Relaxed structures from a DFT study of an adlayer of PhEt on Mo(110)

They can include metastable forms and reference structures, such as a clean host or a free molecule. Learned potentials proposed many of the starting structures, and made any amorphous part.

A slab (C8H10Mo64), relaxed in rev-vdW-DF2 with the first 32 atoms held:
82
Lattice="10.9074 0 0 -3.6358 10.2836 0 0 0 27.5" pbc="T T F"
Mo 0 0 6
Mo 2.727 0 6
Mo 5.454 0 6
Mo 8.181 0 6
Mo -0.909 2.571 6
Mo 1.818 2.571 6
Mo 4.545 2.571 6
Mo 7.272 2.571 6
Mo -1.818 5.142 6
Mo 0.909 5.142 6
Mo 3.636 5.142 6
Mo 6.363 5.142 6
Mo -2.727 7.713 6
Mo 0 7.713 6
Mo 2.727 7.713 6
Mo 5.454 7.713 6
Mo 0.909 1.285 8.226
Mo 3.636 1.285 8.226
Mo 6.363 1.285 8.226
Mo 9.089 1.285 8.226
Mo 0 3.856 8.226
Mo 2.727 3.856 8.226
Mo 5.454 3.856 8.226
Mo 8.181 3.856 8.226
Mo -0.909 6.427 8.226
Mo 1.818 6.427 8.226
Mo 4.545 6.427 8.226
Mo 7.272 6.427 8.226
Mo -1.818 8.998 8.226
Mo 0.909 8.998 8.226
Mo 3.636 8.998 8.226
Mo 6.363 8.998 8.226
Mo 7.281 2.58 10.45
Mo 1.821 10.275 10.447
Mo 0.002 0 10.454
Mo 8.177 0.014 10.458
Mo -0.906 2.565 10.471
Mo 1.817 2.57 10.451
Mo 4.558 2.562 10.471
Mo -1.816 5.14 10.475
Mo 0.915 5.141 10.473
Mo 3.637 5.139 10.454
Mo 6.362 5.142 10.46
Mo -2.727 7.711 10.459
Mo -0.005 7.7 10.45
Mo 2.713 7.712 10.456
Mo 5.437 7.724 10.47
Mo -0.898 10.274 10.471
Mo 0.918 1.282 12.609
Mo 3.578 1.335 12.612
Mo 9.114 1.275 12.603
Mo 0.011 3.848 12.607
Mo 2.731 3.845 12.606
Mo 5.448 3.878 12.6
Mo 8.182 3.867 12.588
Mo -0.919 6.429 12.598
Mo 1.829 6.409 12.597
Mo 4.562 6.401 12.592
Mo 7.282 6.423 12.612
Mo -1.833 8.993 12.594
Mo 6.398 8.987 12.591
Mo 6.372 1.269 12.671
Mo 0.939 8.991 12.676
Mo 3.671 8.972 12.736
C 4.815 0.546 14.578
C 7.256 0.326 14.813
H 3.928 1.175 14.842
C 6.105 1.196 14.852
C 2.169 8.581 14.891
C 3.5 9.159 14.92
C 1.002 9.404 14.863
H 8.211 0.755 15.15
H 5.397 3.192 15.247
H 2.067 7.548 15.243
H 0.076 9.052 15.322
H 4.3 8.602 15.412
H 7.134 2.955 15.521
C 6.147 2.478 15.653
C 5.865 2.243 17.143
H 4.87 1.799 17.292
H 6.61 1.56 17.578
H 5.902 3.191 17.7

A slab (C8H10Mo64), relaxed in rev-vdW-DF2 with the first 32 atoms held:
82
Lattice="10.9074 0 0 -3.6358 10.2836 0 0 0 27.5" pbc="T T F"
Mo 0 0 6
Mo 2.727 0 6
Mo 5.454 0 6
Mo 8.181 0 6
Mo -0.909 2.571 6
Mo 1.818 2.571 6
Mo 4.545 2.571 6
Mo 7.272 2.571 6
Mo -1.818 5.142 6
Mo 0.909 5.142 6
Mo 3.636 5.142 6
Mo 6.363 5.142 6
Mo -2.727 7.713 6
Mo 0 7.713 6
Mo 2.727 7.713 6
Mo 5.454 7.713 6
Mo 0.909 1.285 8.226
Mo 3.636 1.285 8.226
Mo 6.363 1.285 8.226
Mo 9.089 1.285 8.226
Mo 0 3.856 8.226
Mo 2.727 3.856 8.226
Mo 5.454 3.856 8.226
Mo 8.181 3.856 8.226
Mo -0.909 6.427 8.226
Mo 1.818 6.427 8.226
Mo 4.545 6.427 8.226
Mo 7.272 6.427 8.226
Mo -1.818 8.998 8.226
Mo 0.909 8.998 8.226
Mo 3.636 8.998 8.226
Mo 6.363 8.998 8.226
Mo 1.821 10.274 10.448
Mo 0.002 0 10.454
Mo 8.175 0.015 10.461
Mo -0.905 2.565 10.471
Mo 1.817 2.569 10.451
Mo 4.558 2.561 10.471
Mo 7.281 2.58 10.451
Mo -1.816 5.141 10.475
Mo 0.914 5.141 10.473
Mo 3.637 5.14 10.452
Mo 6.362 5.141 10.458
Mo -2.727 7.712 10.459
Mo -0.006 7.698 10.452
Mo 2.713 7.712 10.455
Mo 5.437 7.724 10.469
Mo -0.898 10.274 10.472
Mo 0.919 1.282 12.609
Mo 3.584 1.339 12.612
Mo 9.118 1.266 12.601
Mo 0.014 3.847 12.603
Mo 2.73 3.846 12.607
Mo 5.443 3.879 12.594
Mo 8.172 3.858 12.596
Mo -0.919 6.429 12.598
Mo 1.829 6.408 12.596
Mo 4.56 6.402 12.594
Mo 7.277 6.427 12.608
Mo -1.832 8.995 12.594
Mo 6.4 8.984 12.593
Mo 6.372 1.28 12.682
Mo 0.94 8.989 12.676
Mo 3.67 8.972 12.734
C 4.836 0.568 14.566
C 7.27 0.334 14.815
H 3.953 1.199 14.836
C 6.127 1.214 14.87
C 2.173 8.596 14.894
C 3.506 9.167 14.917
C 1.012 9.425 14.857
H 7.963 3.403 15.023
H 8.237 0.744 15.141
H 5.391 3.191 15.282
H 2.066 7.565 15.25
H 0.086 9.085 15.324
H 4.307 8.606 15.402
C 6.109 2.469 15.727
C 7.446 3.151 15.974
H 7.305 4.095 16.519
H 8.137 2.52 16.553
H 5.674 2.194 16.71

A slab (C8H10Mo64), relaxed in rev-vdW-DF2 with the first 32 atoms held:
82
Lattice="10.9074 0 0 -3.6358 10.2836 0 0 0 27.5" pbc="T T F"
Mo 0 0 6
Mo 2.727 0 6
Mo 5.454 0 6
Mo 8.181 0 6
Mo -0.909 2.571 6
Mo 1.818 2.571 6
Mo 4.545 2.571 6
Mo 7.272 2.571 6
Mo -1.818 5.142 6
Mo 0.909 5.142 6
Mo 3.636 5.142 6
Mo 6.363 5.142 6
Mo -2.727 7.713 6
Mo 0 7.713 6
Mo 2.727 7.713 6
Mo 5.454 7.713 6
Mo 0.909 1.285 8.226
Mo 3.636 1.285 8.226
Mo 6.363 1.285 8.226
Mo 9.089 1.285 8.226
Mo 0 3.856 8.226
Mo 2.727 3.856 8.226
Mo 5.454 3.856 8.226
Mo 8.181 3.856 8.226
Mo -0.909 6.427 8.226
Mo 1.818 6.427 8.226
Mo 4.545 6.427 8.226
Mo 7.272 6.427 8.226
Mo -1.818 8.998 8.226
Mo 0.909 8.998 8.226
Mo 3.636 8.998 8.226
Mo 6.363 8.998 8.226
Mo 2.738 0.009 10.45
Mo 6.358 5.129 10.45
Mo -2.721 7.708 10.447
Mo -0.907 2.568 10.455
Mo 1.818 2.571 10.458
Mo 4.546 2.57 10.472
Mo 7.277 2.568 10.474
Mo 3.636 5.142 10.458
Mo 9.073 5.139 10.453
Mo 0.891 5.155 10.472
Mo -0.003 7.729 10.453
Mo 2.73 7.712 10.455
Mo 5.465 7.704 10.471
Mo -3.624 10.276 10.47
Mo 1.822 10.279 10.474
Mo 4.547 10.282 10.455
Mo 0.909 1.304 12.594
Mo 3.632 1.296 12.595
Mo 6.372 1.278 12.605
Mo 9.1 1.274 12.61
Mo 0.024 3.829 12.594
Mo 2.739 3.848 12.612
Mo 8.196 3.839 12.598
Mo 5.443 3.856 12.595
Mo 1.852 6.414 12.594
Mo 4.527 6.421 12.594
Mo 0.93 8.989 12.599
Mo 3.65 8.992 12.61
Mo 6.304 9.04 12.62
Mo -0.878 6.405 12.735
Mo 7.295 6.423 12.671
Mo -1.806 8.978 12.67
C 7.514 8.186 14.625
C 8.539 5.939 14.806
C -0.934 7.968 14.803
C -1.016 6.504 14.901
C 7.358 6.756 14.858
C -2.097 8.809 14.856
H 6.63 8.811 14.891
H 8.44 4.898 15.148
H 0.016 8.407 15.145
H 6.448 6.372 15.322
H -2.038 9.795 15.321
H -0.01 4.71 15.533
H 1.013 6.147 15.524
C -0.003 5.789 15.777
C -0.276 5.994 17.273
H -1.273 5.617 17.547
H -0.236 7.062 17.537
H 0.469 5.464 17.883

A slab (C8H10Mo64), relaxed in rev-vdW-DF2 with the first 32 atoms held:
82
Lattice="10.9074 0 0 -3.6358 10.2836 0 0 0 27.5" pbc="T T F"
Mo 0 0 6
Mo 2.727 0 6
Mo 5.454 0 6
Mo 8.181 0 6
Mo -0.909 2.571 6
Mo 1.818 2.571 6
Mo 4.545 2.571 6
Mo 7.272 2.571 6
Mo -1.818 5.142 6
Mo 0.909 5.142 6
Mo 3.636 5.142 6
Mo 6.363 5.142 6
Mo -2.727 7.713 6
Mo 0 7.713 6
Mo 2.727 7.713 6
Mo 5.454 7.713 6
Mo 0.909 1.285 8.226
Mo 3.636 1.285 8.226
Mo 6.363 1.285 8.226
Mo 9.089 1.285 8.226
Mo 0 3.856 8.226
Mo 2.727 3.856 8.226
Mo 5.454 3.856 8.226
Mo 8.181 3.856 8.226
Mo -0.909 6.427 8.226
Mo 1.818 6.427 8.226
Mo 4.545 6.427 8.226
Mo 7.272 6.427 8.226
Mo -1.818 8.998 8.226
Mo 0.909 8.998 8.226
Mo 3.636 8.998 8.226
Mo 6.363 8.998 8.226
Mo 2.737 7.712 10.445
Mo 2.729 0.002 10.454
Mo 8.191 0.008 10.45
Mo -0.906 2.568 10.473
Mo 1.825 2.57 10.472
Mo 4.547 2.569 10.455
Mo 7.275 2.572 10.46
Mo 0.902 5.134 10.456
Mo 3.615 5.142 10.457
Mo 9.088 5.14 10.458
Mo 6.346 5.154 10.468
Mo -2.722 7.711 10.453
Mo 0.015 7.7 10.476
Mo 5.45 7.727 10.451
Mo -3.634 10.279 10.471
Mo 1.83 10.275 10.474
Mo 0.919 1.281 12.612
Mo 3.644 1.278 12.608
Mo 6.362 1.301 12.598
Mo 9.084 1.294 12.596
Mo -0.003 3.844 12.587
Mo 2.745 3.838 12.604
Mo 5.487 3.822 12.587
Mo 8.187 3.845 12.61
Mo -0.932 6.421 12.623
Mo 7.295 6.417 12.581
Mo -1.806 9.01 12.592
Mo 0.852 9.03 12.615
Mo 6.381 8.992 12.597
Mo 1.828 6.426 12.699
Mo 4.576 6.402 12.726
Mo 3.658 8.975 12.673
C 2.012 8.101 14.591
C 3.098 5.897 14.747
H -1.086 6.095 14.821
C 4.411 6.524 14.9
C 1.861 6.66 14.868
C 4.475 7.974 14.878
H 1.123 8.719 14.865
C 3.29 8.769 14.861
H 3.042 4.85 15.086
H 5.405 8.436 15.229
H 3.296 9.761 15.317
H 5.203 5.969 15.407
H -0.694 7.701 15.557
C -0.597 6.614 15.687
H 0.862 5.039 15.83
C 0.837 6.143 15.862
H -1.22 6.32 16.546
H 1.184 6.431 16.876

A slab (C16H20Mo64), relaxed in rev-vdW-DF2 with the first 32 atoms held:
100
Lattice="10.9074 0 0 -3.6358 10.2836 0 0 0 27.5" pbc="T T F"
Mo 0 0 6
Mo 2.727 0 6
Mo 5.454 0 6
Mo 8.181 0 6
Mo -0.909 2.571 6
Mo 1.818 2.571 6
Mo 4.545 2.571 6
Mo 7.272 2.571 6
Mo -1.818 5.142 6
Mo 0.909 5.142 6
Mo 3.636 5.142 6
Mo 6.363 5.142 6
Mo -2.727 7.713 6
Mo 0 7.713 6
Mo 2.727 7.713 6
Mo 5.454 7.713 6
Mo 0.909 1.285 8.226
Mo 3.636 1.285 8.226
Mo 6.363 1.285 8.226
Mo 9.089 1.285 8.226
Mo 0 3.856 8.226
Mo 2.727 3.856 8.226
Mo 5.454 3.856 8.226
Mo 8.181 3.856 8.226
Mo -0.909 6.427 8.226
Mo 1.818 6.427 8.226
Mo 4.545 6.427 8.226
Mo 7.272 6.427 8.226
Mo -1.818 8.998 8.226
Mo 0.909 8.998 8.226
Mo 3.636 8.998 8.226
Mo 6.363 8.998 8.226
Mo 4.551 2.566 10.441
Mo 0.913 5.139 10.45
Mo 6.372 5.133 10.448
Mo -2.719 7.706 10.438
Mo -0.898 10.277 10.448
Mo 4.548 10.281 10.446
Mo 5.45 0.016 10.467
Mo 1.835 2.562 10.467
Mo 7.255 2.568 10.466
Mo 9.978 2.582 10.469
Mo 3.65 5.128 10.467
Mo -1.818 5.16 10.464
Mo -0.017 7.706 10.463
Mo 2.709 7.728 10.469
Mo 5.469 7.703 10.465
Mo -3.623 10.272 10.464
Mo 0.871 1.324 12.617
Mo 6.396 1.261 12.584
Mo 9.125 1.258 12.605
Mo 0.044 3.834 12.599
Mo 2.709 3.87 12.594
Mo -0.869 6.398 12.599
Mo 1.853 6.393 12.599
Mo 4.498 6.452 12.618
Mo 3.673 8.973 12.603
Mo 6.347 9.009 12.583
Mo 3.64 1.26 12.682
Mo 5.476 3.857 12.678
Mo 7.276 6.406 12.666
Mo -1.801 8.999 12.662
Mo 8.207 3.834 12.761
Mo 0.937 8.979 12.761
C 2.045 0.492 14.618
C 5.683 5.634 14.619
C 4.496 0.238 14.842
C 6.711 3.394 14.837
C 8.143 5.415 14.766
C 6.978 6.264 14.844
C -0.594 8.515 14.764
C -1.772 9.346 14.838
H 1.168 1.129 14.88
C 3.345 1.098 14.872
C 8.066 3.95 14.929
C 5.528 4.207 14.867
H 4.798 6.259 14.882
C 0.768 9.06 14.93
H 9.242 1.321 15.088
H -1.819 5.838 15.13
H -0.693 7.485 15.128
H 3.624 8.868 15.11
H 5.443 0.663 15.19
H 6.611 2.361 15.185
H 4.62 3.839 15.349
H 3.402 2.075 15.354
H 7.031 7.226 15.357
H -2.667 8.989 15.352
H -0.818 3.685 15.583
H 1.689 7.229 15.553
C 9.081 3.354 15.899
C 1.659 8.283 15.892
C 9.07 1.841 16.056
C 3.079 8.799 16.076
H 8.119 1.468 16.464
H 3.104 9.796 16.539
H 9.874 1.515 16.734
H 3.658 8.118 16.719
H 8.905 3.808 16.897
H 1.162 8.273 16.884

A slab (C16H20Mo64), relaxed in rev-vdW-DF2 with the first 32 atoms held:
100
Lattice="10.9074 0 0 -3.6358 10.2836 0 0 0 27.5" pbc="T T F"
Mo 0 0 6
Mo 2.727 0 6
Mo 5.454 0 6
Mo 8.181 0 6
Mo -0.909 2.571 6
Mo 1.818 2.571 6
Mo 4.545 2.571 6
Mo 7.272 2.571 6
Mo -1.818 5.142 6
Mo 0.909 5.142 6
Mo 3.636 5.142 6
Mo 6.363 5.142 6
Mo -2.727 7.713 6
Mo 0 7.713 6
Mo 2.727 7.713 6
Mo 5.454 7.713 6
Mo 0.909 1.285 8.226
Mo 3.636 1.285 8.226
Mo 6.363 1.285 8.226
Mo 9.089 1.285 8.226
Mo 0 3.856 8.226
Mo 2.727 3.856 8.226
Mo 5.454 3.856 8.226
Mo 8.181 3.856 8.226
Mo -0.909 6.427 8.226
Mo 1.818 6.427 8.226
Mo 4.545 6.427 8.226
Mo 7.272 6.427 8.226
Mo -1.818 8.998 8.226
Mo 0.909 8.998 8.226
Mo 3.636 8.998 8.226
Mo 6.363 8.998 8.226
Mo 7.278 2.567 10.44
Mo -1.809 5.135 10.45
Mo 3.64 5.139 10.448
Mo 0.007 7.708 10.44
Mo -3.632 10.281 10.448
Mo 1.827 10.277 10.45
Mo 8.18 0.019 10.464
Mo 1.801 2.583 10.464
Mo 4.561 2.561 10.467
Mo 9.981 2.566 10.464
Mo 6.377 5.13 10.467
Mo 0.908 5.16 10.464
Mo -2.711 7.703 10.467
Mo 2.709 7.708 10.464
Mo 5.437 7.725 10.464
Mo -0.894 10.272 10.467
Mo 0.944 1.254 12.597
Mo 3.589 1.319 12.625
Mo 9.129 1.258 12.596
Mo 2.768 3.834 12.597
Mo 5.437 3.869 12.592
Mo 1.857 6.399 12.596
Mo 4.58 6.396 12.597
Mo 7.225 6.461 12.625
Mo -1.835 9.011 12.592
Mo 6.404 8.975 12.597
Mo 6.37 1.267 12.67
Mo 0.031 3.835 12.745
Mo 8.202 3.857 12.671
Mo -0.902 6.41 12.669
Mo 0.93 8.999 12.671
Mo 3.667 8.977 12.745
C 4.778 0.479 14.612
C 8.414 5.623 14.612
C 7.235 0.264 14.811
C 9.441 3.382 14.815
C -0.037 5.408 14.809
C 2.169 8.521 14.814
H 3.894 1.104 14.879
C 6.072 1.108 14.855
C -0.115 3.946 14.912
C 8.256 4.193 14.857
H 7.529 6.247 14.88
C -1.2 6.252 14.855
C 3.52 9.085 14.912
C 0.984 9.333 14.857
H 8.182 0.687 15.168
H 9.361 2.349 15.174
H 0.91 5.832 15.166
H 2.088 7.488 15.173
H 6.115 2.08 15.351
H 7.355 3.827 15.354
H -1.157 7.224 15.351
H 0.083 8.968 15.353
H 0.887 2.16 15.567
H 1.905 3.601 15.56
H 4.525 7.298 15.558
H 5.54 8.741 15.561
C 0.888 3.241 15.805
C 4.523 8.377 15.803
C 0.596 3.455 17.296
C 4.229 8.581 17.295
H -0.403 3.075 17.561
H 0.625 4.525 17.555
H 3.231 8.195 17.556
H 4.254 9.649 17.56
H 1.335 2.933 17.922
H 4.97 8.058 17.918

A slab (C16H20Mo64), relaxed in rev-vdW-DF2 with the first 32 atoms held:
100
Lattice="10.9074 0 0 -3.6358 10.2836 0 0 0 27.5" pbc="T T F"
Mo 0 0 6
Mo 2.727 0 6
Mo 5.454 0 6
Mo 8.181 0 6
Mo -0.909 2.571 6
Mo 1.818 2.571 6
Mo 4.545 2.571 6
Mo 7.272 2.571 6
Mo -1.818 5.142 6
Mo 0.909 5.142 6
Mo 3.636 5.142 6
Mo 6.363 5.142 6
Mo -2.727 7.713 6
Mo 0 7.713 6
Mo 2.727 7.713 6
Mo 5.454 7.713 6
Mo 0.909 1.285 8.226
Mo 3.636 1.285 8.226
Mo 6.363 1.285 8.226
Mo 9.089 1.285 8.226
Mo 0 3.856 8.226
Mo 2.727 3.856 8.226
Mo 5.454 3.856 8.226
Mo 8.181 3.856 8.226
Mo -0.909 6.427 8.226
Mo 1.818 6.427 8.226
Mo 4.545 6.427 8.226
Mo 7.272 6.427 8.226
Mo -1.818 8.998 8.226
Mo 0.909 8.998 8.226
Mo 3.636 8.998 8.226
Mo 6.363 8.998 8.226
Mo 4.553 2.567 10.439
Mo 0.911 5.138 10.448
Mo 6.372 5.132 10.449
Mo -2.719 7.709 10.439
Mo -0.9 10.274 10.449
Mo 4.547 10.28 10.448
Mo 5.45 0.019 10.465
Mo 1.834 2.562 10.464
Mo 7.257 2.565 10.464
Mo 9.979 2.583 10.469
Mo 3.649 5.129 10.467
Mo -1.822 5.16 10.465
Mo -0.014 7.707 10.464
Mo 2.707 7.725 10.469
Mo 5.47 7.703 10.464
Mo -3.622 10.271 10.467
Mo 0.877 1.329 12.618
Mo 6.395 1.252 12.591
Mo 9.122 1.259 12.609
Mo 0.045 3.83 12.594
Mo 2.714 3.876 12.588
Mo -0.877 6.394 12.591
Mo 1.85 6.401 12.609
Mo 4.513 6.471 12.618
Mo 3.681 8.972 12.594
Mo 6.35 9.017 12.588
Mo 3.635 1.27 12.672
Mo 5.482 3.856 12.669
Mo 7.271 6.412 12.672
Mo -1.789 8.998 12.669
Mo 8.204 3.832 12.763
Mo 0.933 8.974 12.763
C 2.09 0.562 14.62
C 5.725 5.704 14.62
C 4.543 0.289 14.755
C 6.706 3.44 14.843
C 8.178 5.431 14.755
C -0.565 8.581 14.843
H 1.22 1.207 14.884
C 3.396 1.161 14.852
C 8.072 3.968 14.93
C 5.537 4.277 14.855
H 4.855 6.349 14.884
C 7.031 6.303 14.853
C 0.802 9.11 14.93
C -1.733 9.418 14.855
H 5.504 0.696 15.1
H 9.26 1.335 15.091
H -1.769 5.838 15.1
H 1.985 6.475 15.094
H 6.585 2.416 15.208
H -0.686 7.557 15.209
H 4.624 3.934 15.346
H -2.646 9.075 15.346
H 3.474 2.128 15.352
H 7.109 7.271 15.352
H -0.822 3.689 15.601
H 2.815 8.83 15.6
C 9.072 3.361 15.907
C 1.802 8.503 15.907
C 9.056 1.847 16.056
C 1.785 6.989 16.058
H 8.094 1.467 16.432
H 0.823 6.612 16.437
H 9.838 1.52 16.759
H 2.568 6.663 16.759
H 8.888 3.811 16.905
H 1.619 8.955 16.904

A slab (C16H20Mo64), relaxed in rev-vdW-DF2 with the first 32 atoms held:
100
Lattice="10.9074 0 0 -3.6358 10.2836 0 0 0 27.5" pbc="T T F"
Mo 0 0 6
Mo 2.727 0 6
Mo 5.454 0 6
Mo 8.181 0 6
Mo -0.909 2.571 6
Mo 1.818 2.571 6
Mo 4.545 2.571 6
Mo 7.272 2.571 6
Mo -1.818 5.142 6
Mo 0.909 5.142 6
Mo 3.636 5.142 6
Mo 6.363 5.142 6
Mo -2.727 7.713 6
Mo 0 7.713 6
Mo 2.727 7.713 6
Mo 5.454 7.713 6
Mo 0.909 1.285 8.226
Mo 3.636 1.285 8.226
Mo 6.363 1.285 8.226
Mo 9.089 1.285 8.226
Mo 0 3.856 8.226
Mo 2.727 3.856 8.226
Mo 5.454 3.856 8.226
Mo 8.181 3.856 8.226
Mo -0.909 6.427 8.226
Mo 1.818 6.427 8.226
Mo 4.545 6.427 8.226
Mo 7.272 6.427 8.226
Mo -1.818 8.998 8.226
Mo 0.909 8.998 8.226
Mo 3.636 8.998 8.226
Mo 6.363 8.998 8.226
Mo 4.553 2.566 10.44
Mo 0.913 5.14 10.447
Mo 6.374 5.136 10.45
Mo -2.721 7.708 10.44
Mo -0.899 10.278 10.449
Mo 4.549 10.282 10.449
Mo 5.454 0.019 10.464
Mo 1.834 2.562 10.467
Mo 7.254 2.566 10.464
Mo 9.982 2.586 10.469
Mo 3.65 5.13 10.465
Mo -1.819 5.158 10.465
Mo -0.018 7.71 10.464
Mo 2.708 7.725 10.464
Mo 5.471 7.704 10.467
Mo -3.621 10.271 10.466
Mo 0.862 1.307 12.619
Mo 6.405 1.261 12.597
Mo 9.127 1.252 12.597
Mo 0.038 3.834 12.607
Mo 2.71 3.867 12.587
Mo -0.871 6.405 12.589
Mo 1.856 6.398 12.595
Mo 4.494 6.46 12.623
Mo 3.676 8.977 12.598
Mo 6.343 9.008 12.594
Mo 3.644 1.264 12.67
Mo 5.473 3.86 12.669
Mo 7.279 6.402 12.673
Mo -1.802 8.999 12.672
Mo 0.94 8.978 12.744
Mo 8.211 3.839 12.763
C 2.033 0.454 14.615
C 5.655 5.599 14.617
C 4.491 0.247 14.822
C 6.695 3.36 14.765
C 5.503 4.169 14.847
C 8.112 5.393 14.837
C -0.567 8.5 14.802
H 1.145 1.072 14.882
C 3.326 1.089 14.856
C 8.048 3.929 14.93
H 4.766 6.219 14.88
C 6.945 6.231 14.86
C 0.782 9.069 14.911
C -1.756 9.308 14.858
H 6.616 2.325 15.122
H 0.015 3.669 15.081
H 5.433 0.673 15.187
H -1.861 5.836 15.193
H -0.644 7.463 15.152
H 6.981 7.207 15.347
H 3.364 2.058 15.356
H 4.612 3.793 15.355
H -2.655 8.935 15.352
H 1.791 7.279 15.542
H 8.97 2.118 15.604
H 2.8 8.725 15.568
C 1.783 8.355 15.8
C 8.951 3.183 15.906
C -0.53 3.692 16.049
H -0.483 4.726 16.425
H 0.039 3.058 16.745
H 8.468 3.213 16.905
C 1.479 8.54 17.292
H 0.481 8.147 17.543
H 1.497 9.605 17.57
H 2.218 8.013 17.914

A slab (C24H30Mo64), relaxed in rev-vdW-DF2 with the first 32 atoms held:
118
Lattice="10.9074 0 0 -3.6358 10.2836 0 0 0 27.5" pbc="T T F"
Mo 0 0 6
Mo 2.727 0 6
Mo 5.454 0 6
Mo 8.181 0 6
Mo -0.909 2.571 6
Mo 1.818 2.571 6
Mo 4.545 2.571 6
Mo 7.272 2.571 6
Mo -1.818 5.142 6
Mo 0.909 5.142 6
Mo 3.636 5.142 6
Mo 6.363 5.142 6
Mo -2.727 7.713 6
Mo 0 7.713 6
Mo 2.727 7.713 6
Mo 5.454 7.713 6
Mo 0.909 1.285 8.226
Mo 3.636 1.285 8.226
Mo 6.363 1.285 8.226
Mo 9.089 1.285 8.226
Mo 0 3.856 8.226
Mo 2.727 3.856 8.226
Mo 5.454 3.856 8.226
Mo 8.181 3.856 8.226
Mo -0.909 6.427 8.226
Mo 1.818 6.427 8.226
Mo 4.545 6.427 8.226
Mo 7.272 6.427 8.226
Mo -1.818 8.998 8.226
Mo 0.909 8.998 8.226
Mo 3.636 8.998 8.226
Mo 6.363 8.998 8.226
Mo 5.473 0.001 10.441
Mo 1.814 2.583 10.437
Mo 4.536 2.573 10.429
Mo 0.877 5.142 10.441
Mo 6.358 5.142 10.432
Mo 4.581 10.246 10.442
Mo 2.733 0.012 10.482
Mo -0.901 2.576 10.461
Mo 7.273 2.551 10.47
Mo 3.607 5.141 10.473
Mo 9.052 5.144 10.458
Mo -0.013 7.695 10.479
Mo 2.727 7.721 10.471
Mo 5.474 7.697 10.462
Mo 8.164 7.728 10.509
Mo -3.618 10.277 10.481
Mo 6.369 1.275 12.525
Mo 3.61 1.334 12.551
Mo -0.001 3.863 12.579
Mo 2.692 3.867 12.559
Mo 4.552 6.4 12.615
Mo -0.856 6.498 12.644
Mo 3.674 8.957 12.579
Mo 0.963 9.103 12.642
Mo 0.936 1.309 12.661
Mo 9.066 1.312 12.69
Mo 5.424 3.782 12.666
Mo 8.18 3.876 12.65
Mo 1.788 6.401 12.799
Mo 7.231 6.395 12.753
Mo -1.781 8.939 12.771
Mo 6.39 9.039 12.766
C 2.135 8.197 14.536
C 6.799 3.659 14.721
C 4.756 5.003 14.668
C 5.557 6.216 14.731
C 0.284 6.561 14.652
C -0.713 7.672 14.719
H -0.383 3.939 14.845
C 7.632 4.863 14.766
H 3.192 8.423 14.802
C -0.18 9.033 14.796
C 1.223 9.278 14.837
C -3.165 9.682 14.766
C 9.001 0.049 14.884
C 0.863 0.805 14.893
C 9.355 1.442 14.887
C -0.14 1.811 14.872
C 5.369 3.72 14.874
H 3.705 5.069 14.946
C 6.991 6.155 14.933
C 1.736 6.807 14.912
C 6.354 9.306 14.958
H 7.228 2.719 15.063
H 5.045 7.107 15.103
H 8.63 4.772 15.207
H -0.063 5.684 15.202
H -2.502 8.964 15.243
H 4.351 10.088 15.214
H 1.609 10.209 15.25
H 1.261 3.383 15.281
H -0.785 9.813 15.253
H 1.812 1.057 15.376
H 8.698 2.114 15.436
H 3.605 2.613 15.38
C 0.189 3.168 15.427
H -1.549 7.444 15.392
H 6.13 8.415 15.539
H 5.121 1.713 15.552
H 7.471 6.896 15.576
C 4.656 2.698 15.722
H 2.113 5.227 16.342
C 2.252 6.32 16.257
H 3.336 6.506 16.339
C -0.183 3.333 16.909
H 9.646 3.197 17.079
C 4.701 3.04 17.218
H 0.093 4.332 17.278
H 4.213 4.007 17.414
H 0.468 6.843 17.416
C 1.555 7.013 17.437
H 1.719 8.101 17.407
H 0.352 2.585 17.515
H 5.741 3.11 17.573
H 4.188 2.27 17.814
H 1.942 6.637 18.397
